Relaxed structures: Pm-3m Ti3AlN(100) on P-6m2 WC(10-10)

1 cell of Ti3AlN(100) on 2 of WC(10-10), with [001] along [1-213]; the film is strained by +0.0% and −2.5% in the plane and +1.6% along its normal. The learned potential PET-MAD placed the film on the substrate, for up to three pairs of terminations. DFT then relaxed up to 6 Å on each side of the interface, with the rest of the substrate held and the rest of the film rigid, and the same atoms of each slab alone.

The interface (3 Al, 10 C, 3 N, 9 Ti and 10 W atoms), relaxed in r2SCAN+rVV10:
35
Lattice="2.8329 2.9049 0 -2.8329 2.9049 0 0 0 38.4" pbc="T T F"
W -0.002 2.905 7.569
W 2.83 2.905 7.569
C 1.413 1.452 8.296
C 1.413 4.357 8.296
W -0.001 1.452 10.001
W -0.002 4.357 10.001
C -1.421 2.905 10.857
C 1.411 2.905 10.857
W 0 0 12.531
W 0 2.905 12.531
C -1.416 1.453 13.369
C 1.416 1.453 13.369
W 0 1.452 15.05
W 0 4.357 15.05
C -1.416 2.905 15.887
C 1.417 2.904 15.891
W -2.831 2.904 17.572
W -0.001 2.904 17.573
C -1.416 1.476 18.421
C -1.416 4.331 18.421
Ti 0 1.45 20.067
Ti 0 4.355 20.067
N 1.416 2.903 20.72
Al -1.416 2.901 22.501
Ti 1.417 2.901 22.573
Ti 0.001 1.448 24.593
Ti 0.001 4.354 24.593
N 1.417 2.901 24.664
Al -1.417 2.9 26.707
Ti 1.419 2.901 26.73
Ti -0.003 1.445 28.8
N 1.413 2.898 28.804
Ti 0 4.355 28.803
Al -1.415 2.902 30.791
Ti 1.418 2.904 30.841

The strained slab of Pm-3m Ti3AlN(100) alone (3 Al, 3 N and 9 Ti atoms), relaxed in r2SCAN+rVV10:
15
Lattice="2.8329 2.9049 0 -2.8329 2.9049 0 0 0 24" pbc="T T F"
N 1.412 2.889 6.731
Ti -0.005 1.438 7.05
Ti -0.004 4.342 7.049
Al -1.421 2.889 8.947
Ti 1.412 2.891 8.97
N 1.412 2.889 11.047
Ti -0.003 1.437 11.056
Ti -0.003 4.343 11.056
Al -1.421 2.889 13.116
Ti 1.415 2.89 13.138
Ti -0.007 1.434 15.208
N 1.409 2.887 15.213
Ti -0.004 4.344 15.211
Al -1.419 2.892 17.2
Ti 1.414 2.893 17.249

The interface (3 Al, 10 C, 3 N, 9 Ti and 10 W atoms), relaxed in r2SCAN+rVV10:
35
Lattice="2.8329 2.9049 0 -2.8329 2.9049 0 0 0 38.4" pbc="T T F"
W -0.002 2.905 7.677
W 2.83 2.905 7.677
C 1.413 1.452 8.403
C 1.413 4.357 8.403
W -0.001 1.452 10.108
W -0.002 4.357 10.108
C -1.421 2.905 10.964
C 1.411 2.905 10.964
W 0 0 12.638
W 0 2.905 12.638
C -1.416 1.453 13.477
C 1.416 1.453 13.477
W 0 1.452 15.153
W 0 4.357 15.156
C -1.416 2.905 15.995
C 1.417 2.905 15.995
W 0 2.907 17.675
W 0 5.807 17.675
C -1.395 4.357 18.487
C 1.395 4.357 18.488
Al -0.001 1.451 20.153
Ti -0.001 4.357 20.203
Ti -1.417 2.903 22.336
Ti 1.416 2.904 22.336
N -0.001 4.355 22.32
Al -0.001 1.451 24.41
Ti -0.001 4.356 24.436
Ti -1.417 2.902 26.53
Ti 1.416 2.904 26.532
N -0.001 4.355 26.52
Al 0.002 1.452 28.613
Ti 0 4.357 28.606
Ti -1.417 2.903 30.501
Ti 1.418 2.901 30.499
N 0.002 4.354 30.839

The strained slab of Pm-3m Ti3AlN(100) alone (3 Al, 3 N and 9 Ti atoms), relaxed in r2SCAN+rVV10:
15
Lattice="2.8329 2.9049 0 -2.8329 2.9049 0 0 0 24" pbc="T T F"
Ti -0.003 4.35 6.739
Al -0.003 1.444 6.767
Ti -1.42 2.897 8.805
Ti 1.413 2.897 8.805
N -0.003 4.349 8.767
Al -0.003 1.444 10.854
Ti -0.003 4.349 10.851
Ti -1.42 2.896 12.94
Ti 1.414 2.897 12.942
N -0.004 4.348 12.931
Al -0.001 1.445 15.024
Ti -0.002 4.35 15.016
Ti -1.42 2.896 16.911
Ti 1.416 2.895 16.909
N -0.001 4.347 17.249
